Relaxed point defects in LiAsSi5CaMg4Cr4O24 (I-4c2)

Each is one defect in a periodic cell, named by the atoms that it adds and removes. Nearby atoms may have rearranged, and its site needn't be the most stable one. Unless it was free, the lattice is the bulk crystal's, which may come from another functional.

One O vacancy (As2Ca2Cr8Li2Mg8O47Si10), relaxed in r2SCAN+U:
79
Lattice="5.8271 5.8271 -5.9639 5.8271 5.8271 5.9639 5.8271 -5.8271 5.9639" pbc="T T T"
O 6.432 4.801 -4.838
O 8.206 6.196 -3.339
Li 5.792 5.458 -2.874
O 5.441 3.479 -2.59
O 9.099 3.988 -2.048
Mg 7.277 2.851 -1.566
Si 4.365 2.914 -1.491
Si 10.2 2.916 -1.473
Cr 8.733 5.835 -1.492
Mg 10.191 8.808 -1.443
O 6.91 5.133 -1.044
O 8.346 7.657 -0.911
O 9.159 1.816 -0.848
O 5.414 2.372 -0.351
O 11.275 3.454 -0.343
Ca 5.804 -0.003 0.008
Ca 11.652 5.837 0.007
As 11.56 0.241 0.113
O 8.143 -0.376 0.396
O 3.46 0.412 0.383
O 9.292 5.422 0.393
O 7.611 3.3 0.939
O 9.805 9.133 0.915
O 5.096 4.738 1.095
Mg 2.871 -1.423 1.517
Si 8.741 -1.423 1.508
Si 2.906 1.454 1.529
Cr 5.788 2.935 1.533
Cr 11.673 2.932 1.529
Si 8.737 4.349 1.502
Cr 11.637 8.785 1.506
Mg 8.801 7.264 1.637
Mg 8.475 1.485 1.727
O 5.147 -1.098 1.976
O 6.434 1.119 1.992
O 12.291 4.718 1.981
O 11.002 6.939 1.973
O 3.977 2.547 2.127
O 9.813 3.212 2.051
O 13.477 8.392 2.084
O 9.341 -0.306 2.573
O 8.204 5.399 2.632
Si 5.791 -0.004 3.001
Si 11.639 5.838 3
Li 5.993 5.616 3.195
O 12.017 2.374 3.356
O 6.199 3.507 3.382
O 9.145 7.637 3.849
O 8.317 1.849 3.877
O 14.159 4.017 3.88
O 6.929 -0.634 3.992
O 4.708 0.646 4.027
O 10.548 5.144 3.998
O 12.738 6.511 4.008
Mg 7.267 -2.91 4.364
Cr 8.733 0.006 4.465
Mg 10.217 2.929 4.462
Si 13.094 2.908 4.471
Si 7.256 2.952 4.5
Cr 8.725 5.814 4.482
Cr 14.575 5.848 4.489
O 10.541 0.705 4.917
O 16.368 5.172 4.939
O 6.936 6.485 4.854
O 9.106 -1.822 5.018
O 8.348 4 5.125
O 6.19 2.383 5.609
O 12.036 3.456 5.605
As 11.648 0.02 6.007
O 8.173 0.403 6.338
O 7.639 -3.305 6.902
O 9.843 2.509 6.874
O 12.379 1.12 7.06
Si 8.734 1.463 7.472
Cr 11.644 2.924 7.501
Mg 8.682 -1.431 7.636
O 13.484 3.34 8.109
O 9.235 0.395 8.592
O 11.265 2.403 9.338
